Relaxed structures: R32 Ni3Se2(10-11) on Pm-3m BaSnO3(100)

1 cell of Ni3Se2(10-11) on 1 of BaSnO3(100), with [01-1-1] along [010]; the film is strained by −1.0% and −2.1% in the plane and +1.7% along its normal. The learned potential PET-MAD placed the film on the substrate, for up to three pairs of terminations. DFT then relaxed up to 6 Å on each side of the interface, with the rest of the substrate held and the rest of the film rigid, and the same atoms of each slab alone.

The interface (5 Ba, 9 Ni, 15 O, 6 Se and 5 Sn atoms), relaxed in r2SCAN+rVV10:
40
Lattice="4.1233 0 0 0 4.1233 0 0 0 44.8" pbc="T T F"
O 2.059 2.06 6.534
Ba 0.001 4.122 6.658
O 0 2.06 8.594
Sn 2.061 2.059 8.573
O 2.062 4.122 8.594
O 2.061 2.062 10.643
Ba 4.121 4.12 10.672
O 2.062 0 12.707
O 0 2.062 12.707
Sn 2.062 2.062 12.707
Ba 0 0 14.768
O 2.062 2.062 14.768
O 2.062 0 16.83
O 0 2.062 16.83
Sn 2.062 2.062 16.83
Ba 0 0 18.892
O 2.062 2.062 18.892
O 2.072 0.002 20.926
Sn 2.071 2.063 20.949
O 0.009 2.063 20.977
Ba 0.018 0.004 23.009
O 2.075 2.066 23.015
O 2.089 0.002 24.769
Sn 2.083 2.065 25.07
O 0.051 2.033 25.431
Ni 3.513 1.977 27.375
Se 2.472 4.03 27.57
Ni 0.428 3.997 28.585
Ni 2.515 2.974 29.627
Se 0.445 1.907 29.678
Se 2.414 4.041 31.722
Ni 3.498 1.97 31.77
Ni 0.376 4.021 32.821
Se 0.402 1.929 33.922
Ni 2.45 3.015 33.878
Ni 3.49 2.009 35.992
Se 2.33 4.105 35.952
Ni 0.269 4.076 37.096
Ni 2.279 2.932 37.943
Se 0.225 1.996 38.284

The strained slab of R32 Ni3Se2(10-11) alone (9 Ni and 6 Se atoms), relaxed in r2SCAN+rVV10:
15
Lattice="4.1233 0 0 0 4.1233 0 0 0 24" pbc="T T F"
Se 2.6 3.867 6.556
Ni 3.565 1.805 6.86
Ni 0.556 3.911 7.724
Ni 2.618 2.987 8.81
Se 0.59 1.847 8.871
Ni 3.623 1.976 10.943
Se 2.539 4.043 10.898
Ni 0.5 4.021 12.001
Se 0.527 1.929 13.101
Ni 2.574 3.015 13.058
Se 2.455 4.106 15.131
Ni 3.615 2.009 15.172
Ni 0.394 4.077 16.276
Ni 2.404 2.933 17.123
Se 0.35 1.997 17.464

The interface (5 Ba, 9 Ni, 15 O, 6 Se and 5 Sn atoms), relaxed in r2SCAN+rVV10:
40
Lattice="4.1233 0 0 0 4.1233 0 0 0 44.8" pbc="T T F"
Sn 2.06 2.06 6.595
O 4.122 2.059 6.576
O 2.064 4.122 6.576
O 2.062 2.061 8.621
Ba 4.122 4.12 8.567
O 0.001 2.061 10.677
Sn 2.062 2.06 10.683
O 2.064 4.122 10.678
Ba 0 0 12.737
O 2.062 2.062 12.737
O 2.062 0 14.799
O 0 2.062 14.799
Sn 2.062 2.062 14.799
Ba 0 0 16.861
O 2.062 2.062 16.861
O 2.062 0 18.922
O 0 2.062 18.922
Sn 2.062 2.062 18.922
O 2.063 2.058 20.985
Ba 4.12 4.12 20.952
O 4.12 2.057 23.021
O 2.027 4.118 23.013
Sn 2.051 2.056 23.053
Ba 4.027 4.116 24.932
O 2.152 2.048 25.126
Ni 2.445 2.081 27.367
Se 1.484 0.028 27.573
Ni 3.538 0.001 28.549
Se 3.497 2.039 29.627
Ni 1.45 3.11 29.635
Se 1.34 0.062 31.705
Ni 2.423 2.112 31.745
Ni 3.422 0.038 32.797
Se 3.448 2.069 33.897
Ni 1.372 3.156 33.854
Se 1.253 0.123 35.927
Ni 2.413 2.149 35.967
Ni 3.315 0.094 37.072
Ni 1.202 3.073 37.919
Se 3.271 2.137 38.26
